Relaxed structures from a DFT study of an O vacancy in a stack of amorphous ZrO2 between Pt(111) electrodes

They can include metastable forms and reference structures, such as a clean host or a free molecule. Learned potentials proposed many of the starting structures, and made any amorphous part.

A periodic cell (O89Pt75Zr45), relaxed in r2SCAN:
209
Lattice="10.0476 0 0 0.3865 10.0402 0 0.5247 0.1948 28.5587" pbc="T T T"
Pt 5.516 2.517 0.036
Pt 6.264 5.213 0.032
Pt 4.369 7.167 0.025
Pt 8.249 3.177 0.064
Pt 3.561 4.513 0.068
Pt 9.002 5.801 0.124
Pt 5.154 9.879 0.09
Pt 7.039 7.871 0.23
Pt 1.692 0.692 2.237
Pt 1.3 8.075 2.193
Pt 9.034 0.029 2.282
Pt 4.327 1.428 2.302
Pt 7.08 2.087 2.342
Pt 2.409 3.401 2.333
Pt 5.145 4.096 2.337
Pt 3.194 6.074 2.321
Pt 4.007 8.757 2.343
Pt 9.775 2.712 2.354
Pt 7.835 4.749 2.407
Pt 0.542 5.405 2.388
Pt 5.908 6.751 2.418
Pt 8.657 7.405 2.413
Pt 6.724 9.496 2.372
Pt 2.81 7.644 4.543
Pt 3.195 0.27 4.583
Pt 5.921 0.974 4.572
Pt 8.621 1.605 4.598
Pt 1.277 2.269 4.556
Pt 3.978 2.977 4.576
Pt 6.691 3.633 4.625
Pt 9.414 4.311 4.623
Pt 4.766 5.659 4.61
Pt 5.565 8.334 4.594
Pt 8.28 9.006 4.623
Pt 0.905 9.626 4.578
Pt 2.065 4.976 4.655
Pt 7.517 6.318 4.684
Pt 10.195 6.999 4.684
Pt 10.172 1.175 6.846
Pt 2.809 1.83 6.811
Pt 5.539 2.522 6.839
Pt 4.374 7.241 6.799
Pt 5.157 9.917 6.785
Pt 7.498 0.548 6.908
Pt 8.25 3.189 6.873
Pt 0.924 3.837 6.867
Pt 3.622 4.534 6.894
Pt 6.325 5.18 6.872
Pt 1.679 6.546 6.935
Pt 7.091 7.893 6.857
Pt 2.376 9.199 6.884
Pt 9.052 5.834 6.991
Pt 9.728 8.537 7.021
Pt 4.387 1.425 9.119
Pt 3.263 6.142 9.143
Pt 5.917 6.76 9.089
Pt 3.994 8.839 9.066
Pt 6.659 9.454 9.115
Pt 1.672 0.771 9.234
Pt 9.76 2.728 9.166
Pt 2.469 3.348 9.2
Pt 5.158 4.054 9.214
Pt 7.812 4.666 9.24
Pt 0.506 5.351 9.222
Pt 8.974 0.12 9.276
Pt 7.041 2.073 9.294
Pt 8.529 7.373 9.302
Pt 1.242 8.139 9.254
O 0.915 5.056 11.237
O 3.586 6.568 11.257
O 0.95 7.989 11.305
O 9.292 0.412 11.39
O 8.119 6.944 11.389
Zr 2.897 4.602 11.648
Zr 5.76 6.402 11.704
O 4.048 10.02 11.657
Zr 1.144 1.596 11.822
Zr 9.081 4.996 11.995
Zr 2.853 8.41 12.012
Zr 9.215 8.547 12.231
O 7.387 9.698 12.25
Zr 7.842 1.715 12.265
O 7.465 3.779 12.296
O 4.881 4.679 12.356
O 9.743 2.849 12.517
O 2.653 2.771 12.575
O 5.105 7.945 12.916
O 1.709 9.993 12.889
Zr 5.104 0.146 13.006
O 5.877 1.998 13.098
O 6.752 5.998 13.44
O 9.724 6.123 13.462
O 2.384 5.131 13.606
Zr 6.106 3.984 13.904
O 2.362 7.802 13.864
O 8.264 1.201 14.167
O 9.545 8.658 14.191
O 3.644 0.196 14.528
O 1.254 1.764 14.626
Zr 2.485 3.344 14.642
Zr 1.156 6.35 14.797
Zr 5.864 7.323 14.814
O 6.451 9.425 14.925
Zr 1.993 9.704 14.989
O 4.483 3.333 15.092
O 7.875 3.9 15.123
Zr 9.424 2.432 15.279
O 0.684 4.17 15.341
O 5.678 5.453 15.702
Zr 8.437 9.345 15.745
O 7.605 7.312 15.818
O 9.892 0.41 16.061
O 1.492 7.977 16.144
O 4.478 7.923 16.191
O 2.627 5.518 16.353
Zr 5.025 9.998 16.421
Zr 7.636 5.349 16.602
O 2.675 0.135 16.925
O 2.575 3.095 16.891
O 9.611 5.832 16.869
O 7.554 1.072 16.972
Zr 4.494 4.159 17.063
O 9.639 2.789 17.334
O 4.748 1.672 17.509
Zr 2.894 7.315 17.462
O 6.457 3.854 17.566
Zr 0.985 4.43 17.553
O 9.238 8.785 17.68
O 6.189 9.128 17.918
Zr 9.429 0.78 18.078
O 4.424 5.926 18.297
Zr 2.768 1.688 18.494
O 1.405 6.438 18.496
O 7.587 6.372 18.489
Zr 6.534 1.971 18.642
Zr 9.546 7.143 18.782
O 1.104 0.321 18.956
O 4.163 3.36 19.122
Zr 5.626 7.676 19.109
O 1.46 3.195 19.195
O 3.643 8.223 19.196
O 8.155 0.776 19.615
O 9.662 5.074 19.642
O 7.254 3.263 20.031
O 3.207 0.865 20.322
O 5.729 1.114 20.285
Zr 4.281 4.94 20.339
Zr 7.723 5.062 20.303
O 5.965 5.986 20.336
O 8.62 7.964 20.53
Zr 2.182 9.306 20.635
O 2.473 5.431 20.892
O 5.99 8.536 20.955
Zr 0.962 4.058 21.054
O 1.038 7.665 21.127
Zr 7.538 9.848 21.147
Zr 4.35 1.746 21.763
O 0.663 0.324 21.873
O 2.261 2.758 21.878
O 4.909 3.695 21.915
O 3.367 8.679 22.145
O 8.18 5.605 22.185
O 4.435 6.377 22.174
O 9.722 3.077 22.324
Zr 9.413 7.319 22.446
O 10.639 5.503 22.629
O 5.957 0.618 22.705
Zr 2.392 6.673 22.676
Zr 5.171 8.269 22.867
O 8.18 8.928 23.025
Zr 1.093 1.646 23.206
O 3.33 1.273 23.547
Zr 5.117 5.012 23.582
Zr 9.01 4.329 23.815
O 2.969 4.972 23.817
O 1.038 7.872 23.763
O 6.894 4.037 24.021
O 6.029 6.795 24.1
O 8.977 1.265 24.207
O 9.077 6.246 24.546
O 3.622 7.545 24.475
Zr 7.145 0.224 24.669
O 5.466 9.349 24.656
O 0.878 3.327 24.825
O 1.385 0.529 25.144
Zr 3.791 0.892 25.441
O 5.76 1.739 25.363
O 4.713 4.546 25.55
Zr 1.898 8.377 25.503
Zr 2.557 4.423 25.712
O 8.583 3.573 25.823
Zr 5.357 7.626 25.888
O 7.338 8.46 25.857
Zr 9.785 1.827 26.019
Zr 6.533 3.594 26.059
O 2.112 6.339 26.347
Zr 8.616 6.979 26.296
O 3.136 2.526 26.405
O 10.134 8.382 26.45
O 8.069 0.823 26.49
O 6.814 5.82 26.51
O 3.665 9.14 26.455
Pt 7.939 0.696 28.541
Pt 3.338 2.083 28.468
Pt 1.363 4.014 28.534
Pt 2.16 6.621 28.463
Pt 10.318 8.697 28.529
Pt 3.03 9.382 28.477
Pt 0.64 1.364 28.554

A periodic cell (O89Pt75Zr45), relaxed in HSE06:
209
Lattice="10.0476 0 0 0.3865 10.0402 0 0.5247 0.1948 28.5587" pbc="T T T"
Pt 5.574 2.523 0.032
Pt 6.289 5.224 0.048
Pt 4.39 7.168 0.024
Pt 8.3 3.157 0.063
Pt 3.563 4.513 0.098
Pt 5.179 9.857 0.113
Pt 9.027 5.777 0.183
Pt 7.075 7.84 0.308
Pt 1.686 0.592 2.227
Pt 4.258 1.45 2.233
Pt 1.315 8.012 2.224
Pt 7.073 2.134 2.321
Pt 9.78 2.685 2.32
Pt 2.368 3.374 2.288
Pt 3.227 6.063 2.303
Pt 4.045 8.751 2.329
Pt 6.767 9.562 2.323
Pt 9.462 10.031 2.277
Pt 5.106 4.094 2.351
Pt 7.806 4.737 2.445
Pt 0.59 5.369 2.403
Pt 5.908 6.747 2.445
Pt 8.677 7.353 2.475
Pt 5.874 1.007 4.489
Pt 8.58 1.63 4.542
Pt 1.23 2.271 4.488
Pt 3.921 2.956 4.544
Pt 2.87 7.649 4.514
Pt 3.157 0.26 4.559
Pt 6.653 3.645 4.642
Pt 9.42 4.319 4.607
Pt 2.113 4.996 4.644
Pt 4.815 5.678 4.621
Pt 5.634 8.361 4.557
Pt 8.289 9.021 4.601
Pt 0.878 9.593 4.64
Pt 7.545 6.307 4.748
Pt 10.214 6.975 4.755
Pt 5.149 9.948 6.704
Pt 7.489 0.584 6.828
Pt 10.123 1.209 6.808
Pt 2.745 1.842 6.762
Pt 5.516 2.526 6.784
Pt 8.267 3.234 6.836
Pt 0.967 3.897 6.84
Pt 4.43 7.264 6.779
Pt 3.661 4.561 6.868
Pt 6.366 5.168 6.907
Pt 1.745 6.59 6.949
Pt 7.104 7.885 6.86
Pt 2.341 9.21 6.894
Pt 9.123 5.843 7.05
Pt 9.684 8.549 7.09
Pt 4.006 8.876 8.991
Pt 6.674 9.474 9.022
Pt 4.437 1.464 9.055
Pt 9.795 2.75 9.075
Pt 5.933 6.776 9.102
Pt 1.694 0.802 9.194
Pt 7.082 2.097 9.191
Pt 2.514 3.379 9.167
Pt 5.185 4.076 9.191
Pt 7.86 4.687 9.241
Pt 3.289 6.208 9.16
Pt 9.007 0.108 9.285
Pt 0.548 5.381 9.262
Pt 1.241 8.166 9.307
Pt 8.535 7.395 9.368
O 0.993 5.09 11.226
O 3.616 6.575 11.238
O 9.28 0.458 11.342
O 0.947 8.039 11.31
O 8.115 6.957 11.399
Zr 2.95 4.585 11.626
Zr 1.156 1.596 11.745
Zr 5.775 6.41 11.717
O 4.081 10.017 11.67
Zr 9.148 4.985 11.962
Zr 2.861 8.435 11.97
Zr 7.846 1.765 12.248
Zr 9.169 8.613 12.178
O 7.381 9.765 12.226
O 9.772 2.881 12.342
O 7.505 3.821 12.345
O 4.909 4.678 12.336
O 2.625 2.775 12.559
O 5.137 7.957 12.921
O 1.73 10.034 12.868
Zr 5.113 0.164 13.019
O 5.884 2.022 13.088
O 6.712 6.004 13.473
O 9.77 6.052 13.466
O 2.451 5.109 13.605
O 2.362 7.823 13.806
Zr 6.117 3.994 13.914
O 8.306 1.296 14.111
O 9.421 8.671 14.125
O 3.647 0.223 14.539
Zr 2.488 3.314 14.631
O 1.235 1.763 14.651
Zr 1.239 6.331 14.723
Zr 5.857 7.327 14.825
O 6.442 9.421 14.946
Zr 2.003 9.718 14.966
O 4.475 3.351 15.091
O 7.861 3.896 15.175
Zr 9.425 2.431 15.326
O 0.7 4.156 15.345
O 5.657 5.466 15.722
O 7.591 7.293 15.842
Zr 8.422 9.296 15.758
O 9.857 0.369 16.036
O 4.416 7.92 16.144
O 1.484 7.954 16.078
O 2.606 5.521 16.357
Zr 4.987 9.966 16.439
Zr 7.586 5.331 16.634
O 2.639 0.136 16.912
O 2.596 3.093 16.883
O 7.549 1.04 16.985
O 9.54 5.736 16.977
Zr 4.471 4.185 17.058
O 9.698 2.719 17.357
Zr 2.854 7.321 17.448
Zr 0.998 4.426 17.536
O 4.731 1.59 17.576
O 6.41 3.827 17.55
O 9.244 8.744 17.678
O 6.142 9.035 17.897
Zr 9.408 0.719 18.072
O 4.38 5.942 18.297
Zr 2.751 1.709 18.493
O 7.548 6.345 18.533
O 1.371 6.437 18.476
Zr 6.532 1.966 18.655
Zr 9.505 7.09 18.784
O 1.094 0.371 18.98
O 4.158 3.378 19.094
Zr 5.565 7.648 19.128
O 1.49 3.279 19.202
O 3.599 8.238 19.17
O 8.125 0.733 19.6
O 9.639 5.134 19.765
O 7.3 3.279 19.982
O 3.21 0.891 20.317
O 5.749 1.15 20.322
O 5.913 5.941 20.338
Zr 4.244 4.909 20.356
Zr 7.695 5.074 20.356
O 8.642 7.951 20.549
Zr 2.179 9.341 20.65
O 2.468 5.452 20.932
O 5.994 8.494 20.948
Zr 0.959 4.095 21.084
Zr 7.511 9.806 21.144
O 1.068 7.704 21.189
Zr 4.33 1.73 21.776
O 0.699 0.362 21.895
O 2.254 2.774 21.89
O 4.888 3.688 21.928
O 3.388 8.72 22.133
O 8.165 5.633 22.23
O 4.429 6.406 22.2
O 9.738 3.11 22.366
Zr 9.429 7.335 22.458
O 10.634 5.538 22.648
O 5.839 0.472 22.684
Zr 2.397 6.72 22.697
Zr 5.16 8.318 22.896
O 8.198 8.959 23.018
Zr 1.102 1.681 23.226
O 3.328 1.309 23.583
Zr 5.099 5.037 23.585
Zr 8.998 4.366 23.832
O 1.03 7.881 23.802
O 2.965 5.031 23.854
O 6.88 4.079 24.029
O 5.982 6.82 24.138
O 8.967 1.26 24.237
O 3.604 7.628 24.473
O 9.088 6.247 24.607
Zr 7.166 0.21 24.714
O 5.479 9.363 24.721
O 0.892 3.334 24.853
O 1.378 0.534 25.156
O 5.796 1.733 25.356
Zr 3.807 0.9 25.457
O 4.713 4.535 25.538
Zr 1.894 8.408 25.522
Zr 2.569 4.438 25.732
O 8.563 3.558 25.799
Zr 5.357 7.655 25.908
O 7.36 8.442 25.86
Zr 9.783 1.848 26.024
Zr 6.527 3.611 26.047
Zr 8.613 6.974 26.346
O 3.157 2.536 26.404
O 2.175 6.356 26.389
O 8.109 0.788 26.509
O 10.16 8.334 26.515
O 3.659 9.155 26.481
O 6.827 5.803 26.555
Pt 3.428 2.115 28.405
Pt 2.187 6.605 28.442
Pt 7.96 0.664 28.513
Pt 0.669 1.354 28.544
Pt 1.37 3.985 28.485
Pt 3.078 9.442 28.46
Pt 10.371 8.672 28.552
